Relaxed structures from a DFT study of Si on In's site at the P core of the 90° Shockley partial in InP (F-43m)

They can include metastable forms and reference structures, such as a clean host or a free molecule. Learned potentials proposed many of the starting structures, and made any amorphous part.

The defect in the dipole's cell (In287P288Si, charge -3), relaxed in r2SCAN:
576
Lattice="20.4103 -20.5032 0.021 22.9027 20.5032 -0.0398 0 0 16.707" pbc="T T T"
P 11.418 -10.719 0.014
In 30.689 -6.455 0.005
In 8.96 -6.381 0.013
P 30.752 -3.926 -0.003
P 37.607 -3.871 -0.011
P 8.862 -3.823 0.016
In 3.97 -2.984 0.007
In 33.103 -2.983 0.039
P 39.713 -0.444 -0.011
In 37.219 0.293 0.015
In 1.136 0.421 0.002
In 8.199 0.404 0.033
P 36.84 2.884 -0.009
P 29.315 2.969 -0.016
In 31.834 3.692 0.02
In 17.379 3.907 -0.012
In 24.487 3.857 -0.014
P 31.872 6.301 0.002
P 17.443 6.45 -0.008
P 24.6 6.417 -0.015
In 34.305 7.177 -0.018
In 19.835 7.292 -0.018
In 27.025 7.263 -0.01
P 19.842 9.841 -0.015
P 27.055 9.827 -0.015
In 15.032 10.689 -0.009
In 22.239 10.699 -0.022
In 29.482 10.667 -0.006
P 14.978 13.237 0.009
P 29.448 13.235 -0.02
P 22.185 13.252 -0.026
In 17.364 14.103 -0.015
In 24.588 14.105 -0.028
P 3.564 -0.443 0.068
P 33.687 -0.565 0.199
In 14.545 0.595 0.194
In 12.058 0.598 1.463
P 12.762 -3.732 1.928
In 12.679 -6.316 2.027
P 29.962 -0.481 2.014
In 40.905 0.43 2.043
P 11.427 3.042 2.011
In 6.759 3.899 2.031
In 13.788 3.949 2.04
In 9.071 7.293 2.023
P 20.827 16.645 2.037
In 23.214 17.508 2.043
P 17.617 -17.52 2.092
In 20.017 -16.661 2.098
P 19.912 -14.101 2.092
P 27.09 -14.057 2.063
In 15.015 -13.3 2.101
In 22.314 -13.247 2.09
P 15.037 -10.708 2.092
P 22.287 -10.688 2.085
P 29.459 -10.671 2.067
In 31.871 -9.874 2.073
In 10.223 -9.794 2.104
In 17.46 -9.839 2.093
In 24.685 -9.82 2.084
P 17.522 -7.268 2.097
P 24.723 -7.268 2.08
P 31.867 -7.346 2.071
P 10.239 -7.198 2.097
In 19.948 -6.412 2.089
In 27.125 -6.414 2.076
In 34.229 -6.418 2.15
P 20.106 -3.851 2.094
P 27.228 -3.866 2.066
P 5.231 -3.822 2.108
In 22.537 -2.975 2.076
In 29.626 -3.009 2.064
In 7.654 -2.921 2.142
In 15.289 -2.938 2.057
In 36.523 -2.897 2.116
P 15.904 -0.447 2.113
P 22.876 -0.428 2.088
P 36.041 -0.433 2.132
In 4.803 0.429 2.134
In 18.274 0.424 2.103
In 25.298 0.453 2.064
P 33.038 2.812 2.145
P 4.399 2.976 2.074
P 18.503 2.983 2.077
P 25.682 2.997 2.077
In 35.553 3.633 2.086
In 28.146 3.836 2.086
In 20.897 3.856 2.079
P 35.508 6.269 2.071
P 21.004 6.414 2.074
P 28.235 6.404 2.08
P 13.842 6.483 2.07
In 30.692 7.199 2.1
In 16.242 7.292 2.07
In 23.408 7.282 2.074
P 16.236 9.837 2.072
P 23.438 9.841 2.071
P 30.713 9.794 2.079
In 18.631 10.687 2.068
In 25.85 10.7 2.071
P 18.577 13.231 2.061
P 25.815 13.261 2.066
In 20.964 14.1 2.06
In 28.234 14.119 2.07
P 22.905 20.057 2.052
P 34.176 -3.894 2.199
P 7.258 -0.379 2.253
In 32.449 0.25 2.254
P 12.321 -0.424 3.851
In 37.418 0.401 4.008
P 30.667 -4.058 4.127
In 11.651 -2.893 4.086
In 28.851 0.417 4.073
P 14.92 2.975 4.114
P 7.879 3.107 4.143
In 39.301 3.842 4.145
In 10.268 3.945 4.111
P 10.261 6.487 4.114
In 34.316 7.204 4.149
P 24.436 16.651 4.143
In 19.664 17.519 4.147
P 21.23 -17.519 4.188
In 23.627 -16.663 4.187
P 16.296 -14.095 4.184
P 23.512 -14.106 4.179
In 18.706 -13.245 4.181
In 25.905 -13.247 4.169
P 11.425 -10.7 4.189
P 18.687 -10.683 4.178
P 25.862 -10.695 4.169
In 28.259 -9.861 4.159
In 13.837 -9.787 4.17
In 21.098 -9.828 4.175
P 21.15 -7.269 4.173
P 28.26 -7.324 4.162
P 13.868 -7.196 4.15
In 30.673 -6.569 4.157
In 16.318 -6.375 4.182
In 23.556 -6.398 4.168
In 9.039 -6.253 4.188
P 37.718 -3.886 4.163
P 16.441 -3.809 4.191
P 23.7 -3.844 4.168
P 9.075 -3.642 4.198
In 3.939 -2.993 4.185
In 18.912 -2.973 4.181
In 26.11 -2.976 4.157
P 3.572 -0.447 4.181
P 19.331 -0.435 4.244
P 26.439 -0.432 4.158
P 39.84 -0.435 4.169
In 1.166 0.432 4.166
In 14.716 0.399 4.189
In 21.751 0.44 4.203
P 29.356 2.946 4.174
P 22.073 2.99 4.168
P 36.906 2.951 4.17
In 31.888 3.69 4.241
In 17.306 3.843 4.152
In 24.494 3.865 4.162
P 31.891 6.3 4.203
P 17.402 6.404 4.158
P 24.612 6.429 4.16
In 12.658 7.303 4.158
In 19.8 7.264 4.157
In 27.036 7.289 4.16
P 12.648 9.839 4.159
P 19.821 9.818 4.155
P 27.081 9.858 4.157
In 15.05 10.66 4.169
In 22.219 10.687 4.156
In 29.514 10.715 4.158
P 15.026 13.194 4.185
P 22.172 13.241 4.151
P 29.517 13.302 4.151
In 17.401 14.084 4.158
In 24.574 14.098 4.151
In 32.976 -3.095 4.33
In 8.371 0.59 4.383
P 32.304 -0.617 4.924
In 10.854 0.591 5.652
P 30.278 -0.614 5.934
P 36.317 -0.469 6.106
In 29.644 -3.093 6.203
In 36.547 -3.014 6.242
In 40.963 0.45 6.248
P 11.434 3.043 6.175
P 18.472 2.982 6.246
In 20.878 3.85 6.245
In 13.823 3.868 6.218
In 28.142 3.852 6.229
P 13.836 6.425 6.23
P 20.993 6.41 6.245
P 28.235 6.416 6.249
In 9.072 7.288 6.216
In 16.228 7.269 6.249
In 23.399 7.277 6.241
P 23.431 9.836 6.242
In 18.633 10.669 6.247
In 25.844 10.69 6.241
P 18.592 13.215 6.244
P 25.806 13.248 6.237
In 20.976 14.097 6.247
In 28.223 14.101 6.231
P 20.847 16.646 6.25
In 23.234 17.518 6.247
P 17.629 -17.51 6.288
In 20.033 -16.656 6.285
P 19.918 -14.095 6.276
P 27.088 -14.061 6.273
In 15.076 -13.235 6.27
In 22.322 -13.244 6.271
P 15.061 -10.661 6.258
P 22.292 -10.683 6.266
P 29.459 -10.67 6.252
In 31.863 -9.854 6.272
In 10.225 -9.787 6.275
In 17.486 -9.819 6.266
In 24.69 -9.816 6.255
P 17.542 -7.257 6.257
P 24.729 -7.263 6.258
P 31.861 -7.319 6.271
P 10.238 -7.193 6.276
In 34.257 -6.493 6.3
In 19.967 -6.403 6.263
In 27.134 -6.425 6.252
In 12.678 -6.313 6.262
P 27.238 -3.875 6.252
P 5.21 -3.848 6.262
P 20.127 -3.848 6.26
P 12.748 -3.725 6.268
In 22.558 -2.975 6.268
In 7.621 -2.929 6.264
In 15.254 -2.919 6.3
P 7.011 -0.437 6.317
P 22.943 -0.433 6.271
In 4.643 0.425 6.307
In 18.102 0.436 6.315
In 25.355 0.458 6.263
P 33.258 2.909 6.346
P 4.386 2.984 6.265
P 25.689 3.007 6.251
In 35.683 3.826 6.259
In 6.757 3.891 6.26
P 35.565 6.396 6.251
In 30.685 7.23 6.265
P 16.236 9.818 6.26
P 30.709 9.816 6.251
P 22.968 20.074 6.251
P 34.217 -3.963 6.378
P 15.646 -0.379 6.418
In 33.975 0.418 6.559
P 10.585 -0.44 8.026
In 29.166 0.43 8.187
In 37.403 0.385 8.209
In 25.901 -13.191 8.346
P 25.884 -10.642 8.346
In 28.288 -9.801 8.336
P 13.902 -7.239 8.328
P 28.321 -7.25 8.343
In 30.725 -6.41 8.35
P 30.812 -3.853 8.342
P 16.495 -3.846 8.345
In 11.277 -2.911 8.26
P 19.359 -0.449 8.344
P 26.657 -0.421 8.266
P 39.805 -0.449 8.323
In 21.765 0.445 8.337
P 7.937 2.984 8.325
P 22.061 2.996 8.335
P 29.404 2.978 8.288
P 15 3.108 8.329
In 39.298 3.841 8.344
In 10.294 3.902 8.274
In 17.373 3.911 8.339
In 24.482 3.869 8.327
P 24.595 6.427 8.334
P 10.258 6.451 8.299
P 17.439 6.453 8.336
In 34.317 7.225 8.343
In 12.658 7.268 8.318
In 19.831 7.294 8.336
In 27.02 7.27 8.333
P 12.649 9.809 8.33
P 19.841 9.842 8.338
P 27.053 9.833 8.333
In 22.24 10.698 8.335
In 29.479 10.677 8.336
P 29.447 13.243 8.329
P 22.192 13.25 8.335
In 17.4 14.053 8.333
In 24.595 14.105 8.333
P 24.474 16.658 8.331
In 19.625 17.497 8.338
P 21.233 -17.517 8.381
In 23.623 -16.653 8.374
P 16.288 -14.095 8.368
P 23.521 -14.091 8.362
In 18.703 -13.242 8.366
P 11.423 -10.684 8.372
P 18.687 -10.676 8.36
In 13.847 -9.815 8.354
In 21.102 -9.819 8.357
P 21.16 -7.257 8.356
In 8.96 -6.378 8.367
In 16.342 -6.402 8.351
In 23.573 -6.387 8.352
P 37.666 -3.914 8.363
P 8.861 -3.82 8.369
P 23.749 -3.828 8.356
In 3.981 -2.984 8.369
In 18.942 -2.986 8.351
In 26.176 -2.953 8.357
P 3.591 -0.441 8.447
In 1.177 0.434 8.409
In 8.197 0.405 8.39
P 36.894 2.928 8.351
In 31.912 3.729 8.396
P 31.894 6.328 8.353
In 15.045 10.651 8.355
P 15.01 13.195 8.388
In 14.538 0.596 8.55
In 33.223 -3.071 8.551
P 34.025 -0.627 8.971
In 12.055 0.596 9.819
P 35.99 -0.601 10.08
P 12.76 -3.729 10.282
P 27.089 -14.05 10.421
In 22.32 -13.237 10.449
P 15.04 -10.705 10.448
P 22.301 -10.677 10.443
P 29.452 -10.664 10.425
In 31.859 -9.875 10.435
In 17.464 -9.836 10.449
In 24.701 -9.804 10.441
P 31.839 -7.339 10.438
P 24.754 -7.248 10.438
In 19.956 -6.405 10.444
In 27.158 -6.388 10.433
In 12.679 -6.311 10.384
P 20.12 -3.843 10.448
In 22.553 -2.963 10.431
In 15.286 -2.935 10.411
P 22.954 -0.421 10.412
P 30.068 -0.448 10.385
In 25.411 0.447 10.357
P 4.404 2.98 10.436
P 11.424 3.041 10.365
P 18.501 2.988 10.427
P 25.696 2.999 10.399
In 35.529 3.659 10.432
In 28.155 3.823 10.392
In 6.761 3.905 10.389
In 13.786 3.945 10.394
In 20.895 3.863 10.43
P 35.506 6.281 10.42
P 21.001 6.42 10.428
P 28.239 6.396 10.408
P 13.843 6.478 10.423
In 30.681 7.232 10.433
In 9.069 7.297 10.381
In 16.248 7.27 10.428
In 23.407 7.283 10.427
P 16.25 9.811 10.434
P 23.438 9.842 10.427
P 30.708 9.818 10.423
In 18.639 10.675 10.43
In 25.852 10.698 10.426
P 18.589 13.221 10.43
P 25.819 13.258 10.425
In 20.975 14.093 10.424
In 28.237 14.118 10.427
P 20.844 16.642 10.42
In 23.227 17.513 10.413
P 22.871 20.06 10.423
P 17.625 -17.514 10.47
In 20.029 -16.654 10.468
P 19.916 -14.095 10.456
In 15.02 -13.296 10.457
In 10.224 -9.785 10.466
P 17.528 -7.264 10.452
P 10.239 -7.192 10.454
In 34.231 -6.555 10.534
P 5.237 -3.823 10.469
P 27.329 -3.836 10.452
In 36.488 -3.089 10.477
In 29.745 -2.983 10.461
In 7.658 -2.922 10.5
P 15.902 -0.445 10.465
In 4.817 0.434 10.511
In 18.27 0.43 10.455
In 40.863 0.436 10.45
P 33.023 2.825 10.536
P 7.268 -0.379 10.615
P 34.117 -4.018 10.758
In 32.488 0.273 10.763
P 12.322 -0.425 12.206
In 11.651 -2.893 12.442
P 39.57 -0.445 12.444
In 23.632 -16.653 12.546
P 16.259 -14.14 12.542
P 23.521 -14.093 12.536
In 18.674 -13.27 12.541
In 25.913 -13.224 12.526
P 11.425 -10.712 12.545
P 18.676 -10.702 12.532
P 25.887 -10.665 12.525
In 13.833 -9.796 12.529
In 21.089 -9.836 12.53
In 28.285 -9.807 12.518
P 21.154 -7.274 12.526
P 28.315 -7.254 12.524
P 13.867 -7.203 12.505
In 30.728 -6.457 12.539
In 16.315 -6.379 12.536
In 23.563 -6.393 12.522
In 9.04 -6.254 12.547
P 30.935 -3.892 12.547
P 16.439 -3.812 12.541
P 23.724 -3.838 12.516
In 3.942 -2.993 12.544
In 18.907 -2.97 12.526
In 26.138 -2.961 12.518
P 3.553 -0.448 12.54
P 26.483 -0.419 12.487
In 37.008 0.314 12.541
In 1.14 0.429 12.536
In 14.716 0.398 12.543
In 21.776 0.438 12.518
In 28.908 0.45 12.486
P 36.818 2.892 12.505
P 14.923 2.973 12.468
P 22.08 2.99 12.508
P 29.318 2.987 12.508
P 7.881 3.106 12.498
In 17.31 3.838 12.509
In 39.24 3.789 12.508
In 10.27 3.942 12.466
In 24.504 3.857 12.498
P 17.407 6.397 12.52
P 24.616 6.421 12.505
P 31.866 6.357 12.537
P 10.261 6.484 12.467
In 34.312 7.188 12.521
In 12.658 7.294 12.51
In 19.803 7.262 12.518
In 27.043 7.273 12.502
P 12.647 9.828 12.509
P 19.825 9.818 12.521
P 27.084 9.846 12.506
In 15.061 10.61 12.535
In 22.224 10.684 12.516
In 29.511 10.716 12.514
P 22.175 13.238 12.516
P 29.518 13.302 12.507
In 17.396 14.072 12.521
In 24.577 14.096 12.51
P 24.441 16.649 12.507
In 19.629 17.533 12.495
P 21.238 -17.518 12.551
P 37.69 -3.891 12.556
P 9.077 -3.644 12.556
Si 33.089 -3.128 12.619
P 19.347 -0.435 12.581
In 31.814 3.777 12.593
P 15.042 13.136 12.564
P 33.539 -0.96 12.687
In 8.38 0.59 12.742
In 10.859 0.591 14.009
P 34.09 -3.945 14.504
P 11.439 3.042 14.529
P 17.591 -17.536 14.632
In 19.999 -16.677 14.631
P 19.901 -14.112 14.628
P 27.086 -14.061 14.625
In 15.004 -13.313 14.628
In 22.306 -13.251 14.622
P 15.033 -10.72 14.609
P 22.289 -10.688 14.618
P 29.452 -10.674 14.604
In 17.456 -9.853 14.617
In 31.856 -9.869 14.619
In 10.225 -9.798 14.632
In 24.689 -9.81 14.607
P 17.527 -7.283 14.607
P 24.738 -7.255 14.61
P 31.842 -7.34 14.63
P 10.239 -7.202 14.631
In 34.217 -6.479 14.617
In 19.951 -6.418 14.61
In 27.142 -6.394 14.611
In 12.677 -6.318 14.616
P 5.213 -3.853 14.618
P 20.11 -3.86 14.602
P 27.303 -3.845 14.589
P 12.749 -3.729 14.622
In 22.538 -2.982 14.6
In 29.711 -2.963 14.615
In 7.622 -2.93 14.62
In 36.464 -2.925 14.591
P 22.922 -0.44 14.601
P 30.024 -0.441 14.572
In 40.779 0.402 14.559
In 25.33 0.457 14.58
P 33.008 2.766 14.626
P 4.39 2.982 14.617
P 18.48 2.978 14.601
P 25.674 3.003 14.599
In 35.499 3.609 14.623
In 20.889 3.841 14.595
In 6.759 3.891 14.612
In 13.827 3.865 14.572
In 28.123 3.851 14.603
P 35.499 6.25 14.601
P 13.84 6.421 14.582
P 21 6.403 14.6
P 28.228 6.416 14.603
In 30.675 7.236 14.631
In 9.068 7.285 14.566
In 16.234 7.26 14.613
In 23.409 7.265 14.595
P 16.243 9.806 14.632
P 23.437 9.826 14.598
P 30.705 9.82 14.608
In 18.631 10.68 14.607
In 25.85 10.679 14.595
P 18.579 13.227 14.616
P 25.809 13.239 14.591
In 20.962 14.108 14.598
In 28.225 14.095 14.589
P 20.822 16.658 14.593
In 23.208 17.526 14.591
P 22.846 20.074 14.57
In 15.254 -2.921 14.652
P 35.966 -0.472 14.673
P 7.011 -0.439 14.668
In 4.644 0.423 14.654
In 18.114 0.431 14.657
P 15.654 -0.38 14.768
In 32.56 0.145 14.775
P 10.587 -0.442 16.38
In 11.279 -2.913 16.613
In 28.87 0.434 16.639
In 10.297 3.902 16.626
P 10.26 6.45 16.647
P 21.221 -17.526 16.717
In 23.611 -16.663 16.719
P 16.264 -14.123 16.717
P 23.511 -14.102 16.71
In 18.677 -13.261 16.715
In 25.891 -13.204 16.698
P 18.672 -10.693 16.71
P 25.869 -10.658 16.698
In 13.837 -9.836 16.702
In 21.085 -9.833 16.705
In 28.271 -9.823 16.692
P 13.897 -7.256 16.679
P 21.14 -7.272 16.704
P 28.289 -7.28 16.698
In 16.335 -6.413 16.7
In 23.551 -6.401 16.698
P 16.49 -3.855 16.696
P 23.706 -3.846 16.69
In 18.937 -2.994 16.699
In 26.124 -2.97 16.671
P 19.353 -0.457 16.693
P 26.441 -0.426 16.681
In 21.758 0.439 16.68
P 7.94 2.982 16.676
P 22.064 2.988 16.691
P 15.004 3.108 16.684
In 39.232 3.805 16.682
In 12.661 7.266 16.668
P 12.651 9.805 16.673
P 24.463 16.659 16.668
In 19.573 17.518 16.67
